Relaxed structures: P-3m1 MgBr2(0001) on P-3m1 Pd3P2S8(0001)

3 cells of MgBr2(0001) on 1 of Pd3P2S8(0001), with [01-10] along [11-20]; the film is strained by +3.6% and +3.6% in the plane and −2.3% along its normal. The learned potential PET-MAD placed the film on the substrate, for up to three pairs of terminations. DFT then relaxed up to 6 Å on each side of the interface, with the rest of the substrate held and the rest of the film rigid, and the same atoms of each slab alone.

The interface (18 Br, 9 Mg, 6 P, 9 Pd and 24 S atoms), relaxed in r2SCAN+rVV10:
66
Lattice="6.8632 0 0 -3.4316 5.9437 0 0 0 56" pbc="T T F"
S 3.428 1.979 7.323
P 3.432 1.985 9.22
S 1.843 1.07 10.288
S 5.018 1.069 10.29
S 3.434 3.817 10.288
Pd 3.429 0 11.643
Pd -1.714 2.975 11.646
Pd 1.711 2.977 11.642
S 0.001 2.13 12.995
S -1.588 4.881 12.999
S 1.585 4.881 12.995
P 0 3.963 14.058
S 3.432 1.981 14.582
S 0 3.963 15.964
P 3.432 1.981 16.487
S 1.845 1.066 17.542
S 5.018 1.066 17.542
S 3.432 3.813 17.542
Pd 3.432 0 18.903
Pd -1.716 2.972 18.903
Pd 1.716 2.972 18.903
S 0 2.131 20.265
S -1.586 4.878 20.265
S 1.586 4.878 20.265
P 0 3.963 21.319
S 3.432 1.981 21.842
S 0 3.963 23.224
P 3.432 1.981 23.748
S 1.843 1.063 24.804
S 5.019 1.061 24.805
S 3.431 3.815 24.805
Pd -1.713 2.971 26.162
Pd 1.711 2.972 26.162
Pd -0.002 5.937 26.163
S -0.001 2.129 27.522
S -1.586 4.874 27.526
S 1.582 4.874 27.526
P -0.002 3.956 28.6
S -0.004 3.95 30.494
Br 1.134 1.891 33.511
Br 4.558 3.877 33.513
Br 1.135 5.863 33.515
Mg 5.707 1.895 34.966
Mg 2.277 3.876 34.966
Mg -1.157 5.859 34.965
Br 3.419 1.895 36.419
Br -0.012 3.876 36.414
Br 3.42 5.857 36.419
Br 1.138 1.89 39.642
Br 4.569 3.871 39.642
Br 1.138 5.853 39.642
Mg 5.714 1.89 41.09
Mg 2.283 3.872 41.09
Mg -1.149 5.853 41.09
Br 3.426 1.889 42.538
Br -0.005 3.871 42.538
Br 3.426 5.852 42.538
Br 1.133 1.887 45.779
Br 4.565 3.868 45.779
Br 1.133 5.849 45.779
Mg 5.707 1.887 47.226
Mg 2.276 3.868 47.226
Mg -1.156 5.849 47.226
Br 3.422 1.887 48.683
Br -0.01 3.868 48.683
Br 3.422 5.849 48.683

The strained slab of P-3m1 MgBr2(0001) alone (18 Br and 9 Mg atoms), relaxed in r2SCAN+rVV10:
27
Lattice="6.8632 0 0 -3.4316 5.9437 0 0 0 28.8" pbc="T T F"
Br 1.14 1.888 6.816
Br 4.571 3.868 6.816
Br 1.139 5.85 6.817
Mg 5.712 1.888 8.271
Mg 2.28 3.868 8.27
Mg -1.152 5.85 8.271
Br 3.427 1.887 9.718
Br -0.005 3.868 9.718
Br 3.426 5.848 9.718
Br 1.141 1.886 12.943
Br 4.573 3.867 12.943
Br 1.141 5.848 12.943
Mg 5.718 1.886 14.391
Mg 2.286 3.867 14.391
Mg -1.145 5.849 14.391
Br 3.43 1.885 15.839
Br -0.002 3.866 15.839
Br 3.43 5.848 15.839
Br 1.137 1.882 19.08
Br 4.569 3.864 19.08
Br 1.137 5.845 19.08
Mg 5.711 1.882 20.527
Mg 2.279 3.864 20.527
Mg -1.152 5.845 20.527
Br 3.426 1.883 21.984
Br -0.006 3.864 21.984
Br 3.426 5.845 21.984
